Relaxed point defects in Cu2MgSiS4 (Pmn21)

Each is one defect in a periodic cell, named by the atoms that it adds and removes. Nearby atoms may have rearranged, and its site needn't be the most stable one. Unless it was free, the lattice is the bulk crystal's, which may come from another functional.

P in place of one S atom (Cu16Mg8PS31Si8, charge +1), loosely relaxed in r2SCAN:
64
Lattice="7.5424 6.4064 -6.1701 7.5424 -6.4064 -6.1701 -7.5424 6.4064 -6.1701" pbc="T T T"
S 7.542 4.451 -16.424
S 5.518 7.443 -16.202
Cu 5.633 5.257 -15.469
S 3.743 1.934 -13.327
S 11.343 1.905 -13.307
S 3.805 8.42 -13.334
S 5.808 5.299 -13.192
S 1.707 5.379 -13.149
S 7.531 2.288 -13.04
Mg 3.73 4.174 -12.422
Si 7.532 4.335 -12.367
Cu 1.848 1.134 -12.321
Cu 13.258 1.104 -12.312
Cu 5.651 1.16 -12.335
Cu 1.938 7.537 -12.337
Cu 9.456 1.506 -12.214
Cu 5.238 7.179 -12.195
S -0.026 4.495 -10.287
S 7.528 4.452 -10.24
S 7.451 -1.916 -10.146
S 2.063 1.036 -10.052
S 5.508 1.053 -10.072
S 2.049 7.449 -10.06
S 9.597 1.026 -10.042
S 3.771 4.102 -9.972
S 5.5 7.447 -10.021
S -2.053 7.454 -10.048
S 3.736 -2.307 -9.891
S 11.287 -2.308 -9.893
Mg 0.022 2.248 -9.419
Si 3.792 2.069 -9.312
Si 11.333 2.065 -9.311
Mg 7.54 2.207 -9.295
Cu -1.928 5.28 -9.269
Cu 1.874 5.325 -9.28
Si 3.759 8.467 -9.277
Mg -0.006 8.611 -9.338
Cu 1.869 -1.114 -9.234
Cu 5.554 -1.081 -9.21
Cu 9.409 -1.142 -9.249
Cu 5.619 5.255 -9.241
S 3.866 1.889 -7.18
P 1.679 4.804 -7.167
S 1.693 -1.027 -6.962
S 5.791 -1.035 -6.958
S 0.549 2.747 -7.013
S 5.825 5.35 -6.969
S -5.838 5.387 -6.985
S -1.872 5.406 -6.976
S 7.538 -4.097 -6.862
S 7.594 2.298 -6.843
Mg 3.757 -2.204 -6.24
Si 7.518 -2.051 -6.239
Cu 1.956 1.12 -6.169
Mg -3.863 4.225 -6.162
Si 7.553 4.342 -6.22
Cu 5.75 1.132 -6.145
Mg 3.892 4.097 -6.148
Si -0.17 4.581 -6.074
S 2.046 1.032 -3.894
S 3.757 -2.308 -3.777
Cu 1.892 -1.136 -3.089
Si 3.763 2.053 -3.115
Mg 0.022 2.197 -3.142

P in place of one S atom (Cu16Mg8PS31Si8, atomic moments summing to 0.8 μB), relaxed in r2SCAN:
64
Lattice="7.5424 6.4064 -6.1701 7.5424 -6.4064 -6.1701 -7.5424 6.4064 -6.1701" pbc="T T T"
S 7.546 4.435 -16.415
S 5.507 7.459 -16.227
Cu 5.653 5.288 -15.428
S 3.765 1.945 -13.34
S 11.33 1.987 -13.33
S 3.777 8.351 -13.331
S 1.718 5.369 -13.153
S 5.842 5.354 -13.149
S 7.551 2.275 -13.012
Mg 3.771 4.2 -12.455
Si 7.56 4.332 -12.382
Cu 1.868 7.542 -12.354
Cu 1.863 1.128 -12.336
Cu 5.658 1.117 -12.347
Cu 9.432 1.072 -12.335
Cu 13.218 1.128 -12.341
Cu 5.67 7.52 -12.323
S 0.006 4.469 -10.264
S 7.517 -1.954 -10.246
S 7.551 4.448 -10.244
S 5.484 1.043 -10.061
S 2.036 1.055 -10.055
S -2.048 7.448 -10.062
S 2.068 7.445 -10.08
S 9.596 1.057 -10.041
S 3.786 4.105 -9.998
S 5.495 7.44 -10.044
S 3.763 -2.298 -9.934
S 11.318 -2.296 -9.922
Cu 1.894 -1.119 -9.253
Cu 5.634 -1.125 -9.251
Cu 9.421 -1.133 -9.268
Si 3.766 2.074 -9.309
Si 11.326 2.07 -9.295
Mg 0.004 2.236 -9.285
Mg 7.531 2.199 -9.312
Cu 5.642 5.255 -9.257
Si 3.776 8.475 -9.301
Mg 0.013 8.582 -9.314
Cu 1.937 5.249 -9.216
Cu -1.902 5.267 -9.248
S 3.769 1.979 -7.17
S 1.727 -1.039 -6.97
S 5.819 -1.029 -6.978
S -5.815 5.365 -6.969
S -1.777 5.358 -6.971
P 1.727 5.421 -7.038
S 5.843 5.37 -6.979
S 7.543 -4.104 -6.867
S 7.54 2.3 -6.855
S -0.023 2.295 -6.834
Mg 3.781 -2.177 -6.227
Si 7.539 -2.066 -6.226
Cu 1.865 1.147 -6.182
Cu 5.658 1.14 -6.176
Mg -3.784 4.189 -6.221
Mg 3.784 4.245 -6.22
Si 7.551 4.34 -6.215
Si -0.002 4.376 -6.237
S 2.052 1.043 -3.896
S 3.773 -2.296 -3.769
Mg 0.005 2.214 -3.161
Cu 1.907 -1.125 -3.08
Si 3.773 2.065 -3.135

P in place of one S atom (Cu40Mg20PS79Si20, charge -1), relaxed in r2SCAN:
160
Lattice="15.0848 0 0 7.5424 -6.4064 -12.3402 7.5424 12.8129 -6.1701" pbc="T T T"
S 22.627 4.431 -16.454
S 15.085 4.463 -16.421
S 17.145 7.447 -16.256
S 28.109 7.446 -16.253
S 20.593 7.446 -16.245
S 24.662 7.445 -16.245
S 18.85 4.112 -16.114
S 26.403 4.111 -16.115
Si 18.86 2.068 -15.484
Si 26.395 2.068 -15.484
Mg 15.085 2.22 -15.482
Mg 22.627 2.202 -15.502
Cu 13.184 5.29 -15.415
Cu 16.984 5.294 -15.415
Cu 20.737 5.27 -15.444
Cu 24.518 5.271 -15.442
S 11.305 1.948 -13.344
S 18.863 1.948 -13.344
S 18.887 8.336 -13.345
S 26.365 8.335 -13.343
S 20.903 -1.043 -13.161
S 24.354 -1.044 -13.161
S 20.909 5.352 -13.159
S 24.347 5.35 -13.157
S 13.362 -1.04 -13.147
S 16.811 -1.043 -13.146
S 13.352 5.357 -13.138
S 16.82 5.356 -13.137
S 15.084 -4.103 -13.037
S 22.626 -4.105 -13.038
S 15.084 2.295 -13.024
S 22.626 2.285 -13.04
P 15.083 8.634 -12.983
S 22.624 8.707 -13.028
Cu 9.416 -5.27 -12.356
Cu 13.214 -5.273 -12.351
Cu 16.956 -5.271 -12.352
Cu 20.753 -5.272 -12.353
Mg 11.311 -2.199 -12.393
Mg 18.863 -2.2 -12.392
Si 15.086 -2.064 -12.389
Si 22.628 -2.061 -12.39
Mg 11.32 4.197 -12.41
Mg 18.853 4.197 -12.411
Si 15.086 4.349 -12.395
Si 22.627 4.327 -12.398
Cu 9.41 1.121 -12.345
Cu 13.21 1.133 -12.342
Cu 16.958 1.132 -12.345
Cu 20.758 1.121 -12.343
Cu 20.772 7.517 -12.34
Cu 24.476 7.518 -12.341
Cu 13.228 7.58 -12.337
Cu 16.939 7.582 -12.337
S 7.544 -1.959 -10.264
S 15.086 -1.952 -10.251
S 22.625 4.431 -10.256
S 15.084 4.448 -10.249
S 9.591 1.033 -10.068
S 13.034 1.039 -10.063
S 17.134 1.038 -10.064
S 20.577 1.033 -10.067
S 9.568 7.447 -10.059
S 12.991 7.422 -10.051
S 17.179 7.421 -10.05
S 20.601 7.446 -10.058
S 11.309 10.504 -9.955
S 18.858 10.504 -9.954
S 11.312 -2.306 -9.941
S 18.857 -2.306 -9.94
S 11.305 4.105 -9.949
S 18.862 4.103 -9.95
Mg 15.085 8.636 -9.518
Si 11.318 -4.356 -9.307
Si 18.851 -4.356 -9.306
Mg 7.543 -4.206 -9.259
Mg 15.085 -4.201 -9.316
Cu 13.181 -1.137 -9.252
Cu 16.99 -1.136 -9.25
Si 11.308 2.063 -9.31
Si 18.86 2.062 -9.31
Mg 7.542 2.185 -9.313
Mg 15.085 2.203 -9.324
Cu 9.435 5.273 -9.259
Cu 13.177 5.262 -9.254
Cu 16.992 5.261 -9.255
Cu 20.73 5.271 -9.259
Si 11.3 8.464 -9.3
Si 18.869 8.463 -9.299
Mg 22.627 8.625 -9.315
Cu 9.435 -1.134 -9.236
Cu 20.737 -1.136 -9.238
S 11.318 1.971 -7.172
S 18.849 1.97 -7.171
S 11.305 8.373 -7.155
S 18.866 8.374 -7.155
S 13.348 -1.055 -6.973
S 16.822 -1.056 -6.971
S 5.824 -0.994 -6.969
S 9.262 -0.995 -6.967
S 9.266 5.378 -6.979
S 13.365 5.37 -6.979
S 16.806 5.368 -6.979
S 20.906 5.379 -6.98
S 15.085 8.714 -6.963
S 9.266 11.775 -6.986
S 13.36 11.78 -6.988
S 16.811 11.779 -6.986
S 20.906 11.776 -6.988
S 7.542 2.316 -6.854
S 15.083 2.294 -6.861
S 7.542 8.713 -6.854
Mg 11.255 -2.224 -6.258
Mg 18.917 -2.223 -6.259
Si 15.085 10.733 -6.262
Si 7.542 -2.117 -6.238
Si 15.084 -2.063 -6.226
Cu 13.209 1.118 -6.18
Cu 16.957 1.119 -6.179
Cu 5.668 1.157 -6.17
Cu 9.416 1.157 -6.169
Mg 11.315 4.212 -6.242
Mg 18.858 4.212 -6.243
Si 15.085 4.341 -6.227
Si 7.543 4.354 -6.223
Cu 9.409 7.546 -6.166
Cu 20.761 7.544 -6.162
Cu 13.236 7.556 -6.198
Cu 16.934 7.557 -6.2
Mg 11.319 10.623 -6.237
Mg 18.854 10.623 -6.238
Si 7.543 10.759 -6.22
S 7.542 -1.873 -4.073
S 15.084 -1.946 -4.085
S 15.084 4.447 -4.087
S 7.543 4.457 -4.08
S 13.035 1.046 -3.899
S 17.134 1.046 -3.898
S 5.484 1.058 -3.896
S 9.6 1.058 -3.894
S 5.499 7.453 -3.887
S 9.586 7.453 -3.889
S 13.039 7.456 -3.915
S 17.13 7.456 -3.916
S 3.766 4.123 -3.781
S 11.316 4.123 -3.781
Mg 7.542 2.201 -3.158
Mg 15.085 2.201 -3.154
Cu 5.623 -1.118 -3.096
Cu 9.459 -1.116 -3.095
Cu 13.177 -1.132 -3.096
Cu 16.991 -1.131 -3.096
Si 3.769 2.079 -3.141
Si 11.316 2.079 -3.141
Cu 5.641 5.278 -3.084
Cu 9.443 5.282 -3.083
Cu 13.189 5.287 -3.099
Cu 16.979 5.291 -3.101
S 3.772 1.969 -1.002
S 11.313 1.968 -1.002
